Relaxed structures: I-4 InPS4(100) on P63mc AlN(10-10)

2 cells of InPS4(100) on 7 of AlN(10-10), with [010] along [1-21-3]; the film is strained by +4.1% and +1.5% in the plane and −1.8% along its normal. The learned potential PET-MAD placed the film on the substrate, for up to three pairs of terminations. DFT then relaxed up to 6 Å on each side of the interface, with the rest of the substrate held and the rest of the film rigid, and the same atoms of each slab alone.

The interface (98 Al, 14 In, 98 N, 14 P and 56 S atoms), relaxed in r2SCAN+rVV10:
280
Lattice="3.1016 4.9718 0 -15.5079 9.9436 0 0 0 51.2" pbc="T T F"
N -3.103 3.088 6.793
N -0.002 3.088 6.793
N -12.408 8.06 6.793
N -9.306 8.06 6.793
N -6.205 8.06 6.793
N -3.103 8.06 6.793
N -12.408 13.031 6.793
Al -6.206 4.838 6.989
Al -3.104 4.838 6.989
Al -0.003 4.838 6.989
Al -12.409 9.81 6.989
Al -9.308 9.81 6.989
Al -6.206 9.81 6.989
Al -12.409 14.782 6.989
Al -1.552 2.504 7.559
Al 1.55 2.504 7.559
N -7.756 5.576 7.622
N -4.655 5.576 7.622
N -1.553 5.576 7.622
N 1.548 5.576 7.622
Al -10.856 7.476 7.559
Al -7.755 7.476 7.559
Al -4.653 7.476 7.559
Al -1.552 7.476 7.559
N -13.96 10.548 7.622
N -10.858 10.548 7.622
N -7.756 10.548 7.622
Al -10.856 12.448 7.559
N -4.654 3.065 9.432
N -1.552 3.065 9.432
N 1.55 3.065 9.432
N -10.857 8.037 9.432
N -7.755 8.037 9.432
N -4.653 8.036 9.432
N -10.857 13.008 9.432
Al -4.654 4.949 9.469
Al -1.552 4.949 9.469
Al 1.55 4.949 9.469
Al -13.958 9.921 9.469
Al -10.857 9.921 9.469
Al -7.755 9.921 9.469
Al -4.654 9.921 9.469
N -0.002 0.586 10.319
Al -3.103 2.49 10.315
Al -0.001 2.49 10.315
N -6.205 5.558 10.319
N -3.103 5.558 10.319
N -0.002 5.558 10.319
Al -9.306 7.461 10.315
Al -6.204 7.461 10.315
Al -3.103 7.461 10.315
N -12.408 10.53 10.319
N -9.306 10.53 10.319
N -6.205 10.53 10.319
Al -12.407 12.433 10.315
Al -9.306 12.433 10.315
N -3.102 3.066 12.113
N 0 3.066 12.113
Al -6.203 4.963 12.113
Al -3.102 4.963 12.113
Al 0 4.963 12.113
N -12.406 8.038 12.113
N -9.305 8.038 12.113
N -6.203 8.038 12.113
N -3.102 8.038 12.113
Al -12.406 9.935 12.113
Al -9.305 9.935 12.113
Al -6.203 9.935 12.113
N -12.406 13.01 12.113
Al -12.406 14.907 12.113
Al -1.551 2.478 13.009
N -7.754 5.552 13.009
N -4.652 5.552 13.009
N -1.551 5.552 13.009
N 1.551 5.552 13.009
Al -10.855 7.449 13.009
Al -7.754 7.449 13.009
Al -4.652 7.449 13.009
Al -1.551 7.449 13.009
N -13.957 10.524 13.009
N -10.855 10.524 13.009
N -7.754 10.524 13.009
Al -13.957 12.421 13.009
Al -10.855 12.421 13.009
N -4.652 3.066 14.799
N -1.551 3.066 14.799
N 1.551 3.066 14.799
Al -4.652 4.963 14.799
Al -1.551 4.963 14.799
Al 1.551 4.963 14.799
N -10.855 8.038 14.799
N -7.754 8.038 14.799
N -4.652 8.038 14.799
Al -13.957 9.935 14.799
Al -10.855 9.935 14.799
Al -7.754 9.935 14.799
Al -4.652 9.935 14.799
N -10.855 13.01 14.799
N 0 0.58 15.695
Al -3.102 2.478 15.695
Al 0 2.478 15.695
N -6.203 5.552 15.695
N -3.102 5.552 15.695
N 0 5.552 15.695
Al -9.305 7.449 15.695
Al -6.203 7.449 15.695
Al -3.102 7.449 15.695
N -12.406 10.524 15.695
N -9.305 10.524 15.695
N -6.203 10.524 15.695
Al -12.406 12.421 15.695
Al -9.305 12.421 15.695
N -3.102 3.066 17.485
N 0 3.066 17.485
Al -6.203 4.963 17.485
Al -3.102 4.963 17.485
Al 0 4.963 17.485
N -12.406 8.038 17.485
N -9.305 8.038 17.485
N -6.203 8.038 17.485
N -3.102 8.038 17.485
Al -12.406 9.935 17.485
Al -9.305 9.935 17.485
Al -6.203 9.935 17.485
N -12.406 13.01 17.485
Al -12.406 14.907 17.485
Al -1.551 2.478 18.381
N -7.754 5.552 18.381
N -4.652 5.552 18.381
N -1.551 5.552 18.381
N 1.551 5.552 18.381
Al -10.855 7.449 18.381
Al -7.754 7.449 18.381
Al -4.652 7.449 18.381
Al -1.551 7.449 18.381
N -13.957 10.524 18.381
N -10.855 10.524 18.381
N -7.754 10.524 18.381
Al -13.957 12.421 18.381
Al -10.855 12.421 18.381
N -4.645 3.069 20.159
N -1.556 3.058 20.192
N 1.536 3.07 20.181
Al -7.754 4.976 20.179
Al -4.66 4.97 20.168
Al -1.552 4.956 20.173
Al 1.544 4.973 20.183
N -10.844 8.037 20.183
N -7.749 8.046 20.185
N -4.656 8.048 20.152
Al -13.965 9.949 20.181
Al -10.846 9.937 20.171
Al -7.741 9.945 20.186
N -10.855 13.018 20.181
N -6.201 5.572 21.036
Al -3.108 7.442 21.003
N -12.389 10.536 21.047
Al -9.301 12.415 21.047
N -0.01 0.576 21.07
Al -3.119 2.472 21.062
Al -0.004 2.463 21.079
N -3.093 5.543 21.055
N -0.021 5.552 21.086
Al -9.288 7.432 21.063
Al -6.184 7.457 21.061
N -9.31 10.525 21.075
N -6.197 10.521 21.084
Al -12.418 12.432 21.062
N -3.117 8.06 22.742
Al -12.457 9.959 22.835
N -3.142 3.083 22.898
N -0.012 3.106 22.916
Al -6.209 4.99 22.859
Al -3.186 4.977 22.86
Al 0.068 4.99 22.9
Al 3.073 4.982 22.931
N -12.382 8.065 22.858
N -9.266 8.067 22.909
N -6.159 8.059 22.891
Al -9.205 9.952 22.887
N -12.443 13.012 22.872
Al -6.18 9.952 22.964
Al -1.575 2.413 23.637
Al -7.691 7.348 23.622
Al -10.832 7.356 23.594
N -7.723 5.564 23.721
N -4.676 5.558 23.687
N -1.577 5.597 23.738
N 1.547 5.615 23.727
Al -4.591 7.362 23.672
Al -1.641 7.524 23.696
N -13.959 10.507 23.658
N -10.828 10.572 23.696
N -7.732 10.567 23.723
Al -13.974 12.313 23.709
Al -10.862 12.498 23.694
S -1.579 4.772 25.277
S -10.967 9.804 25.253
S -2.957 7.872 25.604
S -10.972 13.081 25.854
In -6.44 6.403 26.214
In -14.118 11.634 26.478
P -2.563 6.175 26.737
P -10.652 11.293 26.8
S -8.739 11.532 27.469
S -4.1 5.418 27.666
S -0.978 6.893 27.801
S -4.684 9.746 27.941
S 3.023 4.966 28.046
S -8.634 7.889 28.069
S -12.054 10.796 28.11
S -0.743 3.108 28.154
P -8.145 6.258 29.253
P -0.384 1.461 29.378
In -8.463 9.987 29.404
In -0.652 5.166 29.533
S -6.527 6.892 30.364
S 1.239 2.045 30.499
S -6.48 10.771 30.654
S 1.277 6.038 30.785
S -3.047 7.995 30.819
S -10.789 12.977 30.814
S -2.557 4.728 31.05
S -10.311 9.7 31.05
In -6.18 5.162 32.145
P -2.745 6.451 32.139
In -13.934 10.134 32.145
P -10.499 11.423 32.139
S -1.09 6.971 33.221
S -8.844 11.942 33.221
S -4.268 6.099 33.465
S -12.022 11.071 33.465
S -0.744 3.03 33.599
S -8.498 8.001 33.599
S 2.871 4.728 33.818
S -4.883 9.7 33.818
P -0.418 1.479 34.907
In -0.752 5.162 34.913
P -8.172 6.451 34.907
In -8.506 10.134 34.913
S 1.236 1.999 35.989
S -6.518 6.971 35.989
S 1.159 6.099 36.233
S -6.595 11.071 36.233
S -3.07 8.001 36.367
S -10.824 12.973 36.367
S -2.557 4.728 36.586
S -10.311 9.7 36.586
In -6.18 5.162 37.681
P -2.745 6.451 37.675
In -13.934 10.134 37.681
P -10.499 11.423 37.675
S -1.09 6.971 38.757
S -8.844 11.942 38.757
S -4.268 6.099 39.002
S -12.022 11.071 39.002
S -0.744 3.03 39.136
S -8.498 8.001 39.136
S 2.827 4.767 39.296
S -4.927 9.739 39.296
In -0.697 5.155 40.419
In -8.451 10.127 40.419
P -0.381 1.476 40.462
P -8.134 6.448 40.462
S -6.498 6.92 41.555
S -3.389 8.068 41.645
S -14.252 11.892 41.555
S -11.143 13.039 41.645
S 1.172 6.11 41.774
S -6.582 11.082 41.774
S -2.451 4.944 42.267
S -10.205 9.916 42.267
In -5.186 4.881 42.659
In -12.94 9.852 42.659
P -2.767 6.82 43.175
P -10.521 11.792 43.175
S -1.264 7.641 44.15
S -9.018 12.613 44.15
S -4.339 6.394 44.426
S -12.093 11.366 44.426

The strained slab of I-4 InPS4(100) alone (14 In, 14 P and 56 S atoms), relaxed in r2SCAN+rVV10:
84
Lattice="3.1016 4.9718 0 -15.5079 9.9436 0 0 0 33.6" pbc="T T F"
S -3.406 7.943 7.276
S -11.159 12.914 7.276
S -3.219 4.632 7.541
S -10.973 9.603 7.542
P -3.098 6.348 8.527
P -10.851 11.319 8.528
In -5.485 4.411 9.019
In -13.238 9.383 9.019
S -1.25 6.856 9.412
S -9.003 11.827 9.413
S -0.686 3.04 9.9
S -8.439 8.012 9.9
S -4.458 6.354 10.083
S -4.779 9.73 10.117
S -12.212 11.325 10.083
S -12.533 14.701 10.117
P -0.38 1.473 11.214
In -0.758 5.144 11.247
P -8.134 6.446 11.214
In -8.511 10.115 11.248
S 1.173 2.067 12.423
S -6.58 7.038 12.423
S 1.134 6.15 12.508
S -6.62 11.122 12.508
S -3.049 8.04 12.735
S -10.803 13.011 12.735
S -2.546 4.759 12.958
S -10.3 9.731 12.958
P -2.734 6.482 14.047
P -10.488 11.454 14.047
In -6.169 5.194 14.053
In -13.923 10.165 14.053
S -1.079 7.002 15.129
S -8.833 11.974 15.129
S -4.257 6.131 15.373
S -12.011 11.102 15.373
S -0.733 3.061 15.507
S -8.487 8.033 15.507
S 2.882 4.759 15.726
S -4.872 9.731 15.726
P -0.408 1.511 16.815
In -0.741 5.193 16.821
P -8.162 6.482 16.815
In -8.495 10.165 16.821
S 1.247 2.03 17.897
S -6.507 7.002 17.897
S 1.17 6.131 18.141
S -6.584 11.102 18.141
S -3.059 8.033 18.275
S -10.813 13.004 18.275
S -2.546 4.759 18.494
S -10.3 9.731 18.494
In -6.169 5.194 19.589
P -2.734 6.482 19.583
In -13.923 10.165 19.589
P -10.488 11.454 19.583
S -1.079 7.002 20.665
S -8.833 11.974 20.665
S -4.257 6.131 20.909
S -12.011 11.102 20.909
S -0.733 3.061 21.043
S -8.487 8.033 21.043
S 2.838 4.799 21.204
S -4.916 9.77 21.204
In -0.686 5.186 22.327
In -8.44 10.158 22.327
P -0.37 1.508 22.369
P -8.124 6.479 22.369
S -6.487 6.951 23.463
S -14.241 11.923 23.463
S -3.378 8.099 23.553
S -11.132 13.071 23.553
S 1.183 6.141 23.682
S -6.572 11.113 23.682
S -2.44 4.976 24.175
S -10.194 9.948 24.175
In -5.175 4.912 24.567
In -12.929 9.884 24.567
P -2.756 6.852 25.083
P -10.511 11.823 25.083
S -1.253 7.672 26.058
S -9.007 12.644 26.058
S -4.329 6.426 26.334
S -12.082 11.397 26.334
